Relaxed structures: Fd-3m La2Sn2O7(100) on F-43m AlP(100)

1 cell of La2Sn2O7(100) on 4 of AlP(100), with [01-1] along [01-1]; the film is strained by +2.1% and +2.1% in the plane and −1.7% along its normal. The learned potential PET-MAD placed the film on the substrate, for up to three pairs of terminations. DFT then relaxed up to 6 Å on each side of the interface, with the rest of the substrate held and the rest of the film rigid, and the same atoms of each slab alone.

The interface (28 Al, 14 La, 49 O, 28 P and 14 Sn atoms), relaxed in r2SCAN+rVV10:
133
Lattice="0 7.7267 0 -7.7267 0 0 0 0 50.4" pbc="T T F"
P -1.931 0.253 7.179
Al -5.791 1.935 7.207
P -1.929 3.616 7.179
P -5.794 4.116 7.179
Al -1.928 5.798 7.207
P -5.792 7.479 7.179
Al -7.725 0 8.587
Al -3.862 3.863 8.587
Al 0 3.86 8.589
Al -3.864 7.724 8.589
P -7.709 1.929 9.98
P -3.88 1.931 9.977
P -3.846 5.792 9.98
P -0.017 5.794 9.977
Al -1.932 1.931 11.329
Al -5.795 5.794 11.329
Al -5.792 1.932 11.354
Al -1.929 5.796 11.354
P -5.795 0 12.706
P -1.932 0 12.706
P -5.795 3.863 12.706
P -1.932 3.863 12.706
Al -3.863 0 14.072
Al 0 0 14.072
Al -3.863 3.863 14.072
Al 0 3.863 14.072
P -3.863 1.932 15.438
P 0 1.932 15.438
P -3.863 5.795 15.438
P 0 5.795 15.438
Al -5.795 1.932 16.804
Al -1.932 1.932 16.804
Al -5.795 5.795 16.804
Al -1.932 5.795 16.804
P -5.795 0 18.17
P -1.932 0 18.17
P -5.795 3.863 18.17
P -1.932 3.863 18.17
Al -3.872 3.861 19.507
Al -7.721 7.709 19.549
Al -7.716 3.874 19.55
Al -3.876 7.723 19.56
P -7.687 1.926 20.893
P -3.92 1.969 20.88
P -3.901 5.747 20.903
P -7.713 5.791 20.966
Al -1.944 2.076 22.148
Al -5.798 1.828 22.348
Al -1.985 5.914 22.259
Al -5.773 5.633 22.371
P -2.033 0.214 23.481
P -1.862 3.949 23.646
P -5.573 7.577 23.667
P -6.097 3.677 23.811
Al -3.726 0.173 25.173
Sn -3.938 3.492 25.152
La -0.057 7.118 25.426
Al -0.439 3.385 25.614
O -4.288 1.635 26.122
O -7.566 1.801 26.311
O -2.096 3.293 26.411
O -7.648 4.903 26.443
O -2.554 7.218 26.372
O -4.468 4.756 26.635
O -6.153 7.209 27.121
Sn -6.129 1.408 27.795
Sn -6.095 5.245 27.829
La -2.382 5.314 27.82
La -2.282 1.4 27.859
O -6.131 3.305 28.599
O -4.523 1.081 29.039
O -0.016 1.055 29.055
O -7.703 5.616 29.106
O -2.297 3.359 29.176
O -4.563 5.627 29.151
O -2.282 7.205 29.603
Sn -4.213 7.221 30.444
Sn -0.341 7.211 30.427
La -4.186 3.364 30.483
La -0.368 3.376 30.453
O -6.142 7.221 31.264
O -3.862 1.077 31.733
O -0.696 1.077 31.733
O -6.142 3.357 31.732
O -3.863 5.637 31.732
O -0.696 5.637 31.732
O -2.279 3.357 32.201
La -6.142 1.426 33.048
Sn -2.279 1.425 33.048
La -6.142 5.289 33.048
Sn -2.279 5.288 33.048
O -2.279 7.22 33.895
O -3.863 1.774 34.364
O -0.695 1.774 34.364
O -3.863 4.941 34.364
O -0.696 4.941 34.363
O -6.142 7.22 34.363
O -6.142 3.357 34.831
Sn -4.211 3.357 35.679
Sn -0.347 3.357 35.679
La -4.211 7.22 35.679
La -0.347 7.22 35.679
O -2.279 3.357 36.526
O -4.559 1.774 36.994
O 0.001 1.774 36.994
O -7.726 4.941 36.995
O -4.559 4.941 36.995
O -2.279 7.221 36.994
O -6.142 7.22 37.463
Sn -6.143 1.448 38.293
La -2.28 1.468 38.31
La -2.282 5.247 38.348
Sn -6.143 5.272 38.337
O -6.146 3.353 39.191
O -4.519 1.098 39.538
O -0.041 1.098 39.54
O -4.513 5.635 39.595
O -0.046 5.635 39.596
O -2.28 3.333 39.709
O -2.28 7.208 40.107
Sn -4.218 7.253 40.842
Sn -0.341 7.253 40.84
La -4.266 3.202 41.129
La -0.292 3.208 41.123
O -6.144 7.185 41.452
O -4.123 1.045 42.215
O -0.438 1.046 42.213
O -6.143 2.992 42.436
O -3.975 5.813 42.369
O -0.58 5.817 42.369
O -2.273 3.363 42.686
Sn -2.276 5.244 43.074
La -6.148 0.912 43.237

The strained slab of Fd-3m La2Sn2O7(100) alone (14 La, 49 O and 14 Sn atoms), relaxed in r2SCAN+rVV10:
77
Lattice="0 7.7267 0 -7.7267 0 0 0 0 32" pbc="T T F"
La -7.637 7.212 7.093
O -5.005 1.48 7.708
O -5.003 5.217 7.709
Sn -4.611 3.348 7.768
O -1.941 7.211 7.943
O -2.693 3.347 7.979
O -0.064 1.529 8.165
O -0.063 5.167 8.164
O -6.268 7.212 8.928
La -2.14 1.368 9.272
La -2.139 5.328 9.271
Sn -6.219 1.352 9.479
Sn -6.219 5.344 9.479
O -5.66 3.348 9.707
O -4.584 1.09 10.72
O -4.584 5.606 10.72
O -2.273 3.348 10.753
O -7.701 1.194 10.874
O -7.701 5.502 10.873
O -2.259 7.211 11.191
La -4.188 3.348 12.009
Sn -4.217 7.211 12.024
Sn -0.368 7.211 12.077
La -0.495 3.348 12.175
O -6.174 7.211 12.901
O -3.894 1.068 13.369
O -0.728 1.068 13.369
O -6.174 3.348 13.369
O -3.894 5.628 13.369
O -0.727 5.628 13.369
O -2.311 3.347 13.837
La -6.174 1.416 14.685
Sn -2.311 1.416 14.685
La -6.174 5.279 14.684
Sn -2.311 5.279 14.684
O -2.311 7.211 15.532
O -3.894 1.764 16
O -0.727 1.764 16
O -3.894 4.931 16
O -0.727 4.932 16
O -6.174 7.211 16
O -6.174 3.348 16.468
Sn -4.242 3.348 17.316
Sn -0.379 3.348 17.316
La -4.242 7.211 17.316
La -0.379 7.211 17.316
O -2.311 3.348 18.163
O -4.591 1.764 18.631
O -0.031 1.764 18.631
O -4.591 4.931 18.631
O -0.031 4.931 18.631
O -2.31 7.211 18.631
O -6.174 7.211 19.099
Sn -6.175 1.438 19.93
La -2.312 1.458 19.947
La -2.314 5.237 19.985
Sn -6.175 5.262 19.973
O -6.178 3.344 20.828
O -4.551 1.089 21.175
O -0.072 1.089 21.176
O -4.545 5.626 21.232
O -0.077 5.626 21.233
O -2.312 3.324 21.346
O -2.311 7.198 21.744
Sn -4.25 7.244 22.479
Sn -0.373 7.243 22.477
La -4.298 3.193 22.766
La -0.323 3.198 22.76
O -6.176 7.176 23.088
O -0.47 1.036 23.849
O -4.155 1.036 23.852
O -4.006 5.803 24.005
O -0.612 5.808 24.005
O -6.174 2.983 24.073
O -2.305 3.354 24.323
Sn -2.308 5.234 24.71
La -6.18 0.903 24.874

The interface (28 Al, 14 La, 49 O, 28 P and 14 Sn atoms), relaxed in r2SCAN+rVV10:
133
Lattice="0 7.7267 0 -7.7267 0 0 0 0 51.2" pbc="T T F"
P -1.931 0.253 6.662
Al -5.791 1.935 6.689
P -1.929 3.616 6.661
P -5.794 4.116 6.662
Al -1.928 5.798 6.689
P -5.792 7.479 6.661
Al -7.725 0 8.069
Al -3.862 3.863 8.069
Al 0 3.86 8.072
Al -3.864 7.724 8.072
P -7.709 1.929 9.462
P -3.88 1.931 9.46
P -3.846 5.792 9.462
P -0.017 5.794 9.46
Al -5.792 1.932 10.837
Al -1.932 1.931 10.812
Al -5.795 5.794 10.812
Al -1.929 5.796 10.837
P -5.795 0 12.189
P -1.932 0 12.189
P -5.795 3.863 12.189
P -1.932 3.863 12.189
Al -3.863 0 13.555
Al 0 0 13.555
Al -3.863 3.863 13.555
Al 0 3.863 13.555
P -3.863 1.932 14.921
P 0 1.932 14.921
P -3.863 5.795 14.921
P 0 5.795 14.921
Al -5.795 1.932 16.287
Al -1.932 1.932 16.287
Al -5.795 5.795 16.287
Al -1.932 5.795 16.287
P -5.795 0 17.653
P -1.932 0 17.653
P -5.795 3.863 17.653
P -1.932 3.863 17.653
Al -7.725 3.909 19.028
Al -3.875 3.869 19.035
Al -7.714 7.666 19.011
Al -3.859 7.715 19.027
P -0.03 1.911 20.278
P -3.912 1.922 20.361
P -7.628 5.798 20.508
P -3.867 5.798 20.455
Al -1.916 2.021 21.644
Al -5.922 1.719 21.699
Al -1.914 6.008 21.761
Al -5.686 5.743 22.022
P -5.352 3.474 23.136
P -1.443 4.006 23.054
P -2.288 0.281 23.184
P -6.173 7.702 23.341
Al -4.342 1.228 24.055
O -2.581 3.814 24.225
Al -7.104 3.179 24.553
Sn -1.659 1.982 25.303
La -1.671 5.856 25.338
O -3.799 1.652 25.709
O -6.603 3.533 26.225
O -3.642 5.847 26.418
O -1.555 0.344 26.576
O -1.795 3.566 26.722
La -4.264 3.774 27.151
O -0.132 5.901 27.158
Sn -0.119 3.942 27.848
La -3.851 7.635 27.783
Sn -0.184 0 28.015
O -0.013 1.956 28.619
O -3.983 2.047 28.887
O -6.166 4.271 28.998
O -6.159 7.45 28.971
O -1.763 7.486 29.19
O -1.487 4.269 29.297
O -3.953 5.904 29.595
La -5.835 2.061 30.361
La -2.081 2.128 30.352
Sn -5.861 5.85 30.385
Sn -2.058 5.86 30.446
O -0.096 5.874 31.233
O -0.096 2.011 31.701
O -5.543 4.291 31.701
O -2.376 4.291 31.701
O -5.543 7.458 31.702
O -2.377 7.458 31.702
O -3.96 2.01 32.17
Sn -3.96 0.079 33.017
La -0.096 0.08 33.017
Sn -3.96 3.942 33.017
La -0.096 3.943 33.017
O -3.96 5.874 33.864
O -5.543 0.428 34.333
O -2.376 0.428 34.333
O -5.543 3.595 34.333
O -2.376 3.595 34.332
O -0.096 5.874 34.332
O -0.096 2.011 34.8
Sn -5.891 2.011 35.648
Sn -2.028 2.011 35.648
La -5.891 5.874 35.648
La -2.028 5.874 35.648
O -3.96 2.011 36.495
O -6.24 0.428 36.963
O -1.68 0.428 36.963
O -6.24 3.595 36.964
O -1.68 3.595 36.964
O -3.959 5.874 36.963
O -0.096 5.874 37.432
La -4.053 0.127 38.33
Sn -0.082 0.101 38.253
La -3.974 3.886 38.265
Sn -0.077 3.91 38.255
O -0.091 2.006 39.086
O -6.208 7.235 39.373
O -6.194 4.21 39.512
O -3.9 2.051 39.685
O -1.664 7.585 39.678
O -1.619 4.215 39.767
O -3.84 5.879 39.995
Sn -5.847 5.79 40.753
Sn -1.948 5.94 40.784
La -1.796 1.984 40.953
La -5.703 2.387 41.325
O -0.076 5.899 41.559
O -5.518 7.461 41.905
O -5.337 4.432 42.108
O -0.008 1.487 42.375
O -3.565 1.717 42.565
O -2.353 6.71 42.671
Sn -4.032 7.649 43.217
La -7.401 7.311 43.395
O -5.38 7.484 44.594

The strained slab of Fd-3m La2Sn2O7(100) alone (14 La, 49 O and 14 Sn atoms), relaxed in r2SCAN+rVV10:
77
Lattice="0 7.7267 0 -7.7267 0 0 0 0 33.6" pbc="T T F"
O -1.604 3.306 6.531
La -1.445 5.355 7.733
Sn -1.766 1.97 7.914
O -0.831 0.297 8.467
O -3.553 1.505 8.576
O -3.364 5.684 8.76
O -6.295 3.265 9.03
O -1.595 3.456 9.223
O -0.037 5.747 9.575
La -4.233 3.641 9.804
La -3.846 7.478 10.187
Sn -7.651 3.788 10.379
Sn -0.074 7.614 10.356
O -0.017 1.776 11.139
O -6.077 7.286 11.374
O -3.905 1.844 11.45
O -1.713 7.326 11.464
O -6.07 4.142 11.618
O -1.372 4.146 11.755
O -3.863 5.759 12.052
La -1.985 1.988 12.813
La -5.746 1.914 12.867
Sn -5.765 5.744 12.88
Sn -1.958 5.746 12.881
O -0.003 5.764 13.703
O -0.003 1.901 14.171
O -5.45 4.181 14.171
O -2.283 4.181 14.171
O -5.45 7.348 14.171
O -2.283 7.348 14.171
O -3.866 1.9 14.639
Sn -3.867 3.832 15.486
La -0.003 3.832 15.486
Sn -3.867 7.696 15.487
La -0.003 7.696 15.487
O -3.866 5.764 16.334
O -5.45 0.317 16.802
O -2.283 0.317 16.802
O -5.45 3.484 16.802
O -2.283 3.485 16.802
O -0.003 5.764 16.802
O -0.003 1.901 17.27
Sn -5.798 1.901 18.118
Sn -1.935 1.901 18.117
La -5.798 5.764 18.118
La -1.934 5.764 18.118
O -3.866 1.901 18.965
O -6.147 0.317 19.433
O -1.587 0.317 19.433
O -6.147 3.484 19.433
O -1.586 3.484 19.433
O -3.866 5.764 19.433
O -0.003 5.764 19.901
Sn -7.71 3.8 20.724
La -3.881 3.775 20.735
Sn -7.716 7.717 20.723
La -3.96 0.017 20.8
O -7.725 1.896 21.555
O -6.115 7.125 21.843
O -6.101 4.099 21.981
O -1.571 7.475 22.148
O -3.807 1.941 22.155
O -1.526 4.104 22.236
O -3.746 5.769 22.464
Sn -5.754 5.68 23.223
Sn -1.854 5.829 23.253
La -1.703 1.874 23.423
La -5.61 2.277 23.795
O -7.709 5.789 24.028
O -5.425 7.351 24.374
O -5.244 4.322 24.578
O -7.642 1.377 24.844
O -3.472 1.607 25.035
O -2.26 6.599 25.14
Sn -3.939 7.539 25.686
La -7.308 7.201 25.865
O -5.287 7.373 27.064
